Relaxed structures from a DFT study of these cases:
- an O vacancy with added 2 F near the interface of amorphous Al2O3 on amorphous InGaZn4O7
- an O vacancy near the interface of amorphous Al2O3 on amorphous InGaZn4O7

They can include metastable forms and reference structures, such as a clean host or a free molecule. Learned potentials proposed many of the starting structures, and made any amorphous part.

A periodic cell (Al52F2Ga11In11O154Zn44, charge +2), relaxed in r2SCAN:
274
Lattice="11 0 0 0 11 0 0 0 25.5228" pbc="T T T"
O 2.202 0.331 0.079
Al 3.641 1.362 0.08
Zn 3.619 4.408 0.063
Zn 0.565 1.335 0.189
O 5.569 3.949 0.184
O 8.587 7.775 0.187
Zn 2.336 6.927 0.301
Al 10.701 4.607 0.358
Zn 10.553 7.935 0.433
Zn 5.115 8.651 0.385
Ga 6.67 0.52 0.512
In 7.572 5.839 0.649
O 7.03 9.751 0.601
O 3.232 8.833 0.795
Zn 8.644 2.326 1.41
O 3.017 5.613 1.464
O 6.037 7.22 1.456
O 3.998 1.88 1.738
O 10.441 1.566 1.838
O 6.909 1.373 2.129
O 7.79 4.005 2.065
O 0.87 7.63 2.116
In 7.772 8.476 2.128
O 10.864 4.494 2.159
In 5.747 3.206 2.269
Zn 4.49 6.523 2.391
Zn 1.365 5.74 2.571
O 8.719 6.637 2.612
Zn 2.382 8.878 2.609
Zn 10.725 10.906 2.781
O 9.558 9.378 2.993
Ga 3.07 0.952 3.054
O 1.692 10.668 3.071
Zn 0.34 2.791 3.163
O 4.891 4.87 3.336
Zn 10.48 7.664 3.525
In 8.961 4.828 3.64
O 3.82 7.908 3.643
O 6.977 9.613 3.687
Zn 6.337 0.618 3.845
O 2.164 2.415 3.824
O 4.414 10.982 3.861
O 5.544 2.483 4.38
Zn 5.295 8.937 4.438
O 1.962 5.476 4.457
In 3.424 3.854 4.633
Ga 8.689 10.01 4.632
O 10.204 3.359 4.725
O 10.317 0.17 4.811
Zn 5.749 5.755 4.841
O 0.954 8.379 4.877
O 9.96 6.316 5.073
Zn 2.634 7.311 5.091
Zn 1.098 10.333 5.106
O 7.569 5.014 5.279
O 7.714 0.444 5.395
O 6.351 7.381 5.61
Zn 4.308 0.511 5.724
In 0.391 4.821 5.748
Zn 9.444 1.56 5.925
Ga 8.139 6.85 5.929
O 8.916 8.65 5.862
In 6.468 3.231 6.148
O 4.657 4.625 6.082
O 2.456 0.198 6.216
O 5.114 9.755 6.206
In 10.772 7.961 6.598
O 1.836 3.544 6.651
O 3.324 7.741 6.864
Zn 6.679 10.784 6.928
Zn 1.5 1.624 6.975
O 5.413 1.436 7.066
O 8.197 2.456 7.151
Zn 5.371 8.174 7.281
O 0.597 6.165 7.426
Zn 2.771 9.581 7.474
O 10.698 1.456 7.589
O 0.791 9.433 7.582
O 8.704 6.835 7.756
Zn 4.674 5.087 7.944
O 6.262 4.027 8.195
Zn 2.355 6.771 8.21
O 6.705 9.51 8.415
Ga 1.971 3.779 8.507
O 5.576 6.721 8.531
Zn 4.214 1.159 8.582
Zn 9.713 2.848 8.556
Zn 0.051 10.83 8.665
Zn 6.972 2.321 8.78
O 2.547 2.075 8.934
Zn 7.286 5.597 8.862
Zn 10.215 5.699 8.883
O 3.853 10.263 8.968
O 3.117 5.08 9.094
In 8.367 8.458 9.184
O 8.771 4.446 9.347
O 0.37 3.988 9.354
O 9.494 10.13 9.67
O 2.361 7.7 9.845
O 5.676 1.364 9.929
O 8.539 2.01 10.05
Zn 5.653 10.183 10.071
O 10.35 7.134 10.191
O 1.141 10.936 10.306
O 7.484 7.017 10.409
Zn 5.49 7.245 10.405
In 2.812 9.563 10.743
Ga 8.526 0.341 10.791
In 2.146 1.656 11.039
Ga 1.001 7.251 10.961
Ga 8.396 3.63 11.116
Zn 3.483 5.077 11.114
O 6.567 3.872 11.297
Zn 0.386 4.308 11.309
O 4.751 8.801 11.274
O 7.163 10.268 11.275
Ga 5.394 2.425 11.399
Zn 10.748 9.972 11.453
O 3.699 3.178 11.573
Zn 8.932 6.873 11.726
O 9.617 4.881 11.806
O 3.477 0.256 11.855
O 1.677 5.726 11.91
O 4.892 6.117 11.939
O 1.124 8.739 12.031
O 9.688 0.383 12.203
O 0.687 2.614 12.166
O 9.327 8.613 12.589
Zn 6.419 5.238 12.738
O 8.41 2.631 12.87
Zn 4.726 7.811 13.036
Zn 7.69 9.593 13.028
O 5.609 1.58 13.107
Ga 10.135 1.936 13.164
Al 4.113 0.476 13.468
O 8.003 6.122 13.509
Al 1.946 6.037 13.725
Zn 10.885 8.508 13.704
Zn 9.656 5.14 13.766
O 2.962 7.474 13.858
Zn 4.223 3.3 13.969
Ga 7.056 2.377 14.112
O 6.374 8.256 14.108
Zn 1.51 2.616 14.216
O 0.252 6.558 14.18
O 3.181 1.676 14.263
O 6.1 4.05 14.31
O 2.61 4.485 14.298
O 0.199 1.118 14.379
O 10.496 3.588 14.403
O 4.155 9.925 14.413
O 7.047 10.629 14.547
O 1.108 9.533 14.827
Al 7.639 7.216 14.862
Al 2.736 8.838 14.972
Al 5.754 9.627 15.325
O 9.222 7.697 15.563
Al 0.228 10.889 15.575
O 7.734 1.835 15.722
O 9.575 10.364 15.917
Al 7.963 0.081 15.992
O 4.27 5.689 16.011
Al 10.836 6.792 15.985
O 4.533 3.207 16.145
Al 10.692 3.714 16.137
Al 5.863 4.765 16.05
Al 2.996 4.351 16.18
F 1.458 5.94 16.218
O 6.866 6.353 16.171
O 1.462 3.227 16.274
F 5.185 8.364 16.448
O 9.941 5.328 16.467
O 5.434 0.053 16.649
O 2.759 8.21 16.586
O 7.401 9.118 16.849
O 7.322 4.079 16.995
Al 9.314 8.922 16.978
O 0.798 0.525 17.053
Al 4.825 1.737 17.106
O 0.021 8.123 17.195
O 9.818 2.787 17.293
Al 3.542 6.583 17.443
Al 8.451 5.326 17.511
Al 1.574 1.959 17.553
Al 7.91 2.396 17.573
Al 6.447 7.574 17.693
O 7.794 0.411 17.802
O 3.257 1.469 17.901
O 3.026 4.777 17.915
Al 1.629 8.542 17.966
Al 6.278 10.401 18.137
O 6.079 2.341 18.227
O 5.073 6.584 18.408
O 7.786 6.652 18.493
O 2.441 7.182 18.702
O 9.396 9.577 18.699
O 2.166 10.044 18.773
O 1.085 2.95 18.926
O 5.95 8.876 18.976
O 9.203 4.663 19.064
Al 3.347 0.288 19.23
Al 10.176 3.147 19.155
Al 8.992 0.279 19.321
O 8.757 2.05 19.286
O 5.114 0.171 19.405
Al 2.478 4.178 19.454
Al 5.726 3.151 19.732
O 6.473 4.742 20.043
O 0.706 8.462 20.025
Al 9.963 8.585 20.015
O 3.916 3.163 20.092
O 1.171 5.295 20.108
Al 8.196 5.688 20.121
Al 5.221 5.991 20.064
O 10.697 0.335 20.286
Al 2.093 6.937 20.386
O 9.288 7.087 20.44
Al 1.17 10.179 20.411
Al 5.047 8.711 20.534
O 7.735 10.857 20.571
O 3.612 5.648 20.68
O 2.469 0.415 20.766
Al 6.105 0.429 20.983
O 10.567 3.097 20.991
O 3.308 8.394 20.98
O 5.882 2.159 21.181
O 5.877 7.236 21.161
Al 0.622 4.396 21.482
O 9.558 9.247 21.646
Al 10.755 1.492 21.701
O 5.308 10.001 21.69
Al 4.213 2.698 21.855
O 8.424 5.588 22.011
O 2.239 3.775 22.103
O 1.842 6.676 22.169
Al 9.045 7.343 22.177
Al 8.415 10.516 22.233
O 0.988 10.059 22.34
O 9.243 1.164 22.536
Al 3.332 5.387 22.546
Al 2.371 0.332 22.562
O 3.964 1.183 22.764
O 4.728 4.133 22.84
Al 2.978 8.133 22.758
O 6.828 0.387 22.976
O 1.09 1.623 22.963
O 10.83 4.854 23.011
O 7.653 7.989 22.998
Al 5.993 7.282 23.064
O 4.229 6.902 23.171
Al 8.984 4.626 23.34
O 10.443 7.531 23.285
O 7.579 3.431 23.401
Al 10.628 9.35 23.366
Al 5.071 10.59 23.412
Al 7.907 1.711 23.548
O 3.267 9.89 23.523
Al 0.821 6.398 23.678
Al 1.682 3.285 23.818
O 8.971 9.988 23.904
Al 6.069 4.266 23.994
O 2.326 5.139 24.133
O 5.785 8.912 24.114
O 6.553 5.935 24.198
O 1.942 7.908 24.24
Al 7.726 8.912 24.564
O 3.054 2.754 24.799
Al 2.135 9.597 25.044
O 5.067 0.439 25.102
O 0.422 3.18 25.136
O 9.095 4.767 25.133
O 0.308 9.593 25.09
O 8.024 1.51 25.274
O 0.371 6.176 25.454

A periodic cell (Al52F2Ga11In11O154Zn44, charge +1, net moment 1 μB), relaxed in r2SCAN:
274
Lattice="11 0 0 0 11 0 0 0 25.5228" pbc="T T T"
O 2.173 0.352 0.035
Al 3.616 1.378 0.072
Zn 3.59 4.413 0.06
Zn 0.553 1.359 0.226
O 5.54 3.932 0.182
O 8.581 7.788 0.173
Al 10.689 4.608 0.354
Zn 2.265 6.979 0.377
Zn 5.1 8.645 0.399
Ga 6.64 0.52 0.519
Zn 10.531 7.939 0.477
O 7.015 9.755 0.587
In 7.579 5.838 0.667
O 3.219 8.869 0.799
Zn 8.627 2.307 1.43
O 6.026 7.215 1.436
O 3.005 5.618 1.453
O 3.967 1.894 1.724
O 10.43 1.566 1.848
O 6.883 1.371 2.13
O 7.786 3.989 2.066
O 10.869 4.484 2.145
O 0.89 7.619 2.105
In 7.766 8.466 2.122
In 5.732 3.208 2.279
Zn 4.483 6.525 2.391
Zn 1.37 5.712 2.594
O 8.701 6.604 2.56
Zn 2.393 8.899 2.642
Zn 10.739 10.901 2.801
O 9.567 9.364 2.955
Ga 3.074 0.955 3.069
O 1.694 10.678 3.062
Zn 0.352 2.785 3.173
O 4.894 4.881 3.324
Zn 10.505 7.686 3.547
In 8.97 4.822 3.639
O 3.821 7.911 3.633
O 6.976 9.589 3.66
O 2.173 2.423 3.83
O 4.423 10.982 3.837
Zn 6.332 0.62 3.861
O 5.514 2.513 4.388
O 1.98 5.452 4.455
Zn 5.301 8.94 4.454
Ga 8.676 10.012 4.606
O 10.223 3.358 4.717
In 3.463 3.834 4.655
O 10.32 0.156 4.8
Zn 5.773 5.742 4.834
O 0.957 8.368 4.867
O 9.985 6.297 5.035
Zn 2.638 7.289 5.083
Zn 1.075 10.316 5.173
O 7.594 5.003 5.283
O 7.701 0.434 5.362
O 6.384 7.375 5.568
Zn 4.335 0.499 5.719
In 0.408 4.811 5.752
O 8.955 8.63 5.793
Zn 9.461 1.559 5.91
Ga 8.16 6.856 5.912
O 4.675 4.65 6.09
O 2.478 0.208 6.2
In 6.486 3.225 6.176
O 5.119 9.747 6.219
In 10.78 7.948 6.612
O 1.857 3.548 6.676
O 3.308 7.711 6.836
Zn 6.702 10.77 6.925
Zn 1.537 1.63 6.97
O 5.441 1.44 7.053
O 8.236 2.444 7.149
Zn 5.396 8.137 7.249
O 0.613 6.148 7.427
Zn 2.842 9.569 7.435
O 0.814 9.46 7.52
O 10.754 1.45 7.606
O 8.771 6.874 7.732
Zn 4.716 5.101 7.96
O 6.279 4.015 8.213
Zn 2.383 6.771 8.207
O 6.832 9.578 8.443
Zn 9.745 2.837 8.521
Ga 1.996 3.782 8.532
O 5.619 6.737 8.537
Zn 4.259 1.148 8.565
Zn 0.111 10.826 8.672
Zn 7.014 2.305 8.764
Zn 7.332 5.619 8.805
Zn 10.279 5.696 8.91
O 3.884 10.267 8.944
O 2.623 2.103 8.973
O 3.145 5.088 9.105
In 8.419 8.463 9.212
O 8.823 4.45 9.284
O 0.421 3.985 9.422
O 9.572 10.126 9.726
O 2.377 7.715 9.834
O 5.725 1.349 9.92
O 8.605 2.017 10.09
Zn 5.735 10.185 10.056
O 10.393 7.129 10.22
O 1.2 10.94 10.315
O 7.56 7.01 10.437
Zn 5.576 7.263 10.393
In 2.882 9.573 10.717
Ga 8.581 0.337 10.817
In 2.21 1.65 11.04
Ga 8.47 3.686 11.009
Ga 1.044 7.269 10.975
Zn 3.528 5.096 11.082
O 6.668 3.813 11.348
O 4.806 8.808 11.256
O 7.205 10.316 11.344
Ga 5.481 2.381 11.399
Zn 0.436 4.303 11.391
Zn 10.802 9.981 11.455
O 3.806 3.199 11.643
O 9.647 4.862 11.829
Zn 8.999 6.858 11.788
O 3.538 0.262 11.866
O 1.721 5.741 11.923
O 4.939 6.105 11.918
O 1.186 8.757 12.049
O 0.762 2.579 12.202
O 9.729 0.39 12.257
O 9.38 8.601 12.643
Zn 6.424 5.214 12.72
Zn 4.8 7.827 12.982
O 5.711 1.53 13.102
O 8.555 2.756 13.116
Zn 7.757 9.606 13.058
Ga 10.234 1.899 13.201
Al 4.185 0.474 13.476
O 7.998 6.059 13.529
Al 2.033 6.089 13.709
Zn 10.98 8.527 13.704
Zn 4.217 3.375 13.78
Zn 9.331 4.7 13.806
O 3.069 7.513 13.809
O 6.401 8.239 14.14
O 3.286 1.715 14.246
Ga 7.077 2.331 14.168
Zn 1.594 2.618 14.258
O 6.129 4.016 14.31
O 2.732 4.587 14.332
O 0.477 6.719 14.327
O 10.807 3.748 14.431
O 4.189 9.931 14.444
O 0.219 1.169 14.523
O 7.062 10.634 14.594
Al 7.654 7.179 14.856
O 1.176 9.597 14.898
Al 2.773 8.815 14.957
Al 5.778 9.589 15.339
O 9.198 7.762 15.529
Al 0.242 10.887 15.634
O 7.759 1.813 15.822
Al 10.707 6.788 15.942
Al 5.891 4.714 16.041
O 9.591 10.399 16.018
Al 7.948 0.042 16.056
Al 0.053 4.043 16.148
O 4.357 5.693 16.053
O 1.762 3.197 16.227
O 4.652 3.195 16.18
Al 3.189 4.292 16.202
O 6.94 6.299 16.208
O 9.705 5.324 16.296
F 1.044 5.599 16.489
O 2.691 8.043 16.525
F 5.159 8.345 16.481
O 5.354 0.036 16.678
O 7.38 9.097 16.826
Al 9.285 8.904 16.988
Al 4.714 1.707 17.11
O 7.271 4.017 17.063
O 0.737 0.526 17.229
O 10.964 8.07 17.213
O 10.603 2.872 17.352
Al 8.35 5.352 17.448
Al 3.586 6.564 17.48
Al 1.413 2.149 17.618
Al 7.651 2.323 17.612
Al 6.451 7.592 17.721
O 7.669 0.358 17.856
O 3.147 1.479 17.88
O 3.068 4.813 17.934
Al 1.59 8.473 17.913
Al 6.152 10.422 18.182
O 5.966 2.272 18.294
O 5.101 6.602 18.448
O 7.788 6.676 18.517
O 2.014 10.088 18.616
O 2.489 7.236 18.731
O 9.368 9.579 18.699
O 8.855 2.073 18.981
O 9.207 4.672 18.974
O 5.947 8.885 19.003
Al 10.264 3.219 19.109
Al 3.236 0.302 19.186
O 1.259 2.979 19.17
Al 8.96 0.293 19.281
O 4.994 0.14 19.445
Al 2.546 4.257 19.524
Al 5.698 3.164 19.768
O 6.487 4.736 20.037
O 0.685 8.482 20.028
Al 9.931 8.563 19.996
O 3.938 3.184 20.128
O 1.154 5.37 20.11
Al 8.23 5.669 20.092
Al 5.236 5.991 20.089
O 10.63 0.382 20.276
Al 2.068 6.987 20.399
O 9.341 7.04 20.442
Al 1.053 10.2 20.424
Al 5.026 8.709 20.551
O 7.713 10.96 20.559
O 2.405 0.339 20.734
O 3.607 5.644 20.672
Al 6.056 0.436 21.006
O 10.47 3.144 20.969
O 3.294 8.409 20.994
O 5.891 2.169 21.204
O 5.865 7.24 21.18
Al 0.597 4.41 21.445
O 9.488 9.245 21.6
Al 10.714 1.542 21.689
O 5.323 9.981 21.71
Al 4.21 2.708 21.872
O 8.403 5.582 21.995
O 2.218 3.807 22.077
O 1.844 6.7 22.178
Al 9.03 7.34 22.168
Al 8.398 10.545 22.214
O 0.912 10.09 22.344
Al 2.332 0.33 22.541
O 9.219 1.192 22.538
Al 3.31 5.393 22.553
O 3.936 1.166 22.707
O 4.714 4.142 22.847
Al 2.975 8.129 22.779
O 1.074 1.658 22.902
O 6.81 0.39 22.981
O 10.817 4.859 22.991
O 7.644 7.974 23.011
Al 5.984 7.276 23.082
O 4.221 6.895 23.174
Al 8.968 4.629 23.332
O 10.436 7.544 23.26
O 7.558 3.435 23.404
Al 10.603 9.352 23.395
Al 5.053 10.573 23.421
O 3.234 9.894 23.507
Al 7.881 1.718 23.562
Al 0.812 6.405 23.683
Al 1.659 3.306 23.796
O 8.953 9.998 23.881
Al 6.053 4.268 24.012
O 2.297 5.137 24.124
O 5.76 8.906 24.115
O 6.545 5.931 24.209
O 1.935 7.91 24.258
Al 7.713 8.919 24.562
O 3.045 2.758 24.755
Al 2.115 9.606 25.05
O 5.04 0.449 25.086
O 0.409 3.184 25.119
O 9.085 4.765 25.122
O 0.287 9.585 25.103
O 8.002 1.506 25.281
O 0.341 6.183 25.445

A periodic cell (Al52F2Ga11In11O154Zn44), relaxed in r2SCAN:
274
Lattice="11 0 0 0 11 0 0 0 25.5228" pbc="T T T"
O 2.192 0.332 0.037
Al 3.634 1.359 0.069
Zn 3.609 4.42 0.051
Zn 0.555 1.325 0.202
O 5.564 3.946 0.174
O 8.573 7.76 0.166
Al 10.691 4.593 0.35
Zn 2.27 6.969 0.368
Zn 10.527 7.926 0.435
Zn 5.097 8.637 0.377
Ga 6.659 0.506 0.516
O 7.023 9.739 0.588
In 7.562 5.815 0.653
O 3.219 8.847 0.797
Zn 8.635 2.299 1.426
O 3.002 5.609 1.45
O 6.017 7.2 1.422
O 3.985 1.873 1.724
O 10.432 1.545 1.837
O 6.894 1.359 2.13
O 7.78 3.974 2.064
O 10.859 4.475 2.142
O 0.877 7.611 2.091
In 7.756 8.447 2.118
In 5.728 3.193 2.275
Zn 4.477 6.519 2.385
Zn 1.358 5.708 2.578
O 8.693 6.593 2.559
Zn 2.373 8.89 2.635
Zn 10.733 10.888 2.811
O 9.548 9.356 2.958
Ga 3.062 0.94 3.055
O 1.683 10.668 3.056
Zn 0.341 2.774 3.158
O 4.887 4.87 3.315
Zn 10.487 7.671 3.527
In 8.955 4.812 3.637
O 3.804 7.898 3.626
O 6.956 9.565 3.659
Zn 6.321 0.603 3.849
O 2.165 2.419 3.799
O 4.414 10.969 3.824
O 5.495 2.499 4.385
O 1.959 5.444 4.441
Zn 5.271 8.938 4.455
In 3.441 3.828 4.644
Ga 8.654 9.996 4.607
O 10.209 3.348 4.703
O 10.292 0.145 4.802
Zn 5.746 5.745 4.829
O 0.932 8.355 4.847
O 9.965 6.286 5.032
Zn 2.614 7.28 5.072
Zn 1.034 10.299 5.226
O 7.569 5.002 5.27
O 7.672 0.415 5.361
O 6.357 7.372 5.579
Zn 4.316 0.519 5.698
In 0.39 4.8 5.742
O 8.929 8.617 5.801
Zn 9.437 1.553 5.911
Ga 8.132 6.84 5.916
O 4.647 4.651 6.078
O 2.465 0.228 6.185
In 6.46 3.225 6.17
O 5.057 9.745 6.217
O 1.849 3.545 6.649
In 10.762 7.93 6.598
O 3.281 7.7 6.824
Zn 6.654 10.771 6.917
Zn 1.515 1.624 6.995
O 5.411 1.44 7.052
O 8.207 2.453 7.13
Zn 5.384 8.139 7.261
O 0.584 6.14 7.416
O 0.797 9.49 7.439
Zn 2.857 9.573 7.402
O 10.717 1.454 7.592
O 8.735 6.851 7.732
Zn 4.678 5.107 7.948
O 6.237 4.015 8.195
Zn 2.358 6.762 8.196
O 6.765 9.553 8.412
Zn 9.694 2.836 8.526
Ga 1.976 3.786 8.507
Zn 4.226 1.153 8.568
O 5.567 6.733 8.553
Zn 0.075 10.814 8.64
Zn 6.973 2.322 8.775
O 2.572 2.094 8.94
Zn 7.279 5.593 8.859
Zn 10.207 5.684 8.889
O 3.857 10.265 8.943
O 3.113 5.086 9.105
In 8.366 8.465 9.183
O 8.771 4.43 9.334
O 0.378 3.981 9.358
O 9.536 10.113 9.674
O 2.329 7.724 9.807
O 5.673 1.358 9.927
O 8.544 2 10.046
Zn 5.678 10.181 10.051
O 10.361 7.127 10.184
O 1.166 10.937 10.277
O 7.501 7.022 10.415
Zn 5.512 7.263 10.411
In 2.834 9.572 10.711
Ga 8.547 0.327 10.785
In 2.147 1.657 11.027
Ga 1.008 7.256 10.955
Ga 8.411 3.63 11.094
Zn 3.499 5.079 11.108
O 6.582 3.863 11.302
Zn 0.394 4.311 11.306
O 4.744 8.805 11.281
O 7.181 10.273 11.283
Ga 5.41 2.416 11.392
Zn 10.779 9.979 11.435
O 3.72 3.183 11.61
Zn 8.945 6.879 11.726
O 9.625 4.884 11.802
O 3.468 0.264 11.858
O 1.686 5.732 11.909
O 4.899 6.108 11.947
O 1.143 8.74 12.026
O 9.72 0.389 12.185
O 0.706 2.621 12.171
O 9.331 8.597 12.61
Zn 6.428 5.237 12.731
O 8.42 2.632 12.87
Zn 4.721 7.809 13.019
Zn 7.698 9.585 13.019
O 5.622 1.568 13.102
Ga 10.143 1.932 13.158
Al 4.117 0.481 13.463
O 8.002 6.109 13.52
Al 1.948 6.037 13.724
Zn 10.905 8.516 13.685
Zn 9.661 5.139 13.756
Zn 4.209 3.316 13.908
O 2.965 7.471 13.862
Ga 7.059 2.383 14.101
O 6.37 8.247 14.114
Zn 1.514 2.596 14.222
O 0.258 6.56 14.185
O 3.199 1.681 14.274
O 6.092 4.044 14.303
O 2.607 4.486 14.302
O 0.191 1.124 14.385
O 10.497 3.598 14.407
O 4.156 9.928 14.409
O 7.055 10.613 14.554
O 1.111 9.534 14.821
Al 7.639 7.208 14.862
Al 2.735 8.842 14.961
Al 5.75 9.621 15.31
O 9.215 7.683 15.586
Al 0.233 10.895 15.579
O 7.728 1.835 15.717
O 9.575 10.358 15.916
Al 7.971 0.085 15.983
Al 5.857 4.752 16.045
O 4.27 5.681 16.009
Al 10.839 6.793 15.986
Al 10.693 3.708 16.137
O 4.545 3.2 16.151
Al 3.012 4.328 16.176
F 1.464 5.956 16.229
O 6.866 6.346 16.175
O 1.465 3.22 16.277
F 5.195 8.366 16.449
O 9.956 5.327 16.488
O 5.436 0.043 16.646
O 2.778 8.219 16.577
O 7.406 9.105 16.88
O 7.321 4.074 16.994
Al 9.319 8.921 16.979
O 0.819 0.491 17.05
Al 4.828 1.728 17.103
O 0.032 8.131 17.196
O 9.809 2.786 17.291
Al 3.528 6.561 17.44
Al 1.566 1.925 17.537
Al 8.451 5.318 17.506
Al 7.913 2.392 17.569
Al 6.444 7.559 17.689
O 7.799 0.405 17.797
O 3.261 1.46 17.905
O 3.026 4.761 17.91
Al 1.653 8.553 17.942
Al 6.288 10.376 18.121
O 6.082 2.329 18.23
O 5.063 6.578 18.407
O 7.774 6.632 18.5
O 2.424 7.175 18.691
O 9.403 9.57 18.705
O 2.195 10.007 18.815
O 1.08 2.928 18.916
O 5.949 8.862 18.981
Al 10.172 3.134 19.142
O 9.2 4.654 19.07
Al 3.347 0.274 19.229
Al 8.996 0.272 19.315
O 8.756 2.039 19.292
O 5.117 0.154 19.398
Al 2.464 4.155 19.434
Al 5.717 3.139 19.728
O 6.463 4.73 20.047
Al 9.969 8.581 20.021
O 3.909 3.154 20.088
O 1.169 5.278 20.104
Al 8.19 5.681 20.114
Al 5.213 5.982 20.059
O 0.704 8.439 20.067
O 10.703 0.316 20.29
Al 2.082 6.935 20.375
O 9.277 7.086 20.438
Al 1.191 10.158 20.411
Al 5.039 8.702 20.53
O 7.738 10.848 20.57
O 3.608 5.642 20.679
O 2.472 0.419 20.774
Al 6.103 0.415 20.962
O 10.568 3.08 20.984
O 3.308 8.381 20.989
O 5.87 2.143 21.177
O 5.872 7.226 21.159
Al 0.621 4.378 21.475
Al 10.755 1.477 21.695
O 9.556 9.24 21.652
O 5.309 9.994 21.686
Al 4.198 2.686 21.848
O 8.422 5.579 22.006
O 2.239 3.754 22.094
O 1.84 6.662 22.164
Al 9.041 7.333 22.174
Al 8.411 10.508 22.232
O 0.988 10.054 22.349
O 9.243 1.155 22.538
Al 3.325 5.375 22.535
Al 2.366 0.325 22.566
O 3.959 1.175 22.772
O 4.722 4.119 22.832
Al 2.979 8.113 22.761
O 6.829 0.374 22.978
O 1.085 1.617 22.959
O 10.825 4.837 23.001
O 7.647 7.983 22.989
Al 5.989 7.267 23.058
O 4.228 6.881 23.172
Al 8.979 4.614 23.333
O 10.444 7.517 23.276
O 7.573 3.415 23.391
Al 10.624 9.336 23.362
Al 5.068 10.581 23.406
O 3.268 9.874 23.517
Al 7.905 1.697 23.551
Al 0.827 6.383 23.678
Al 1.677 3.276 23.814
O 8.966 9.978 23.904
Al 6.063 4.254 23.986
O 2.309 5.12 24.116
O 5.776 8.898 24.106
O 6.559 5.919 24.18
O 1.945 7.89 24.244
Al 7.715 8.903 24.559
O 3.054 2.756 24.793
Al 2.129 9.589 25.034
O 5.061 0.429 25.096
O 0.416 3.167 25.129
O 9.086 4.748 25.123
O 0.303 9.573 25.085
O 8.014 1.499 25.277
O 0.351 6.164 25.442
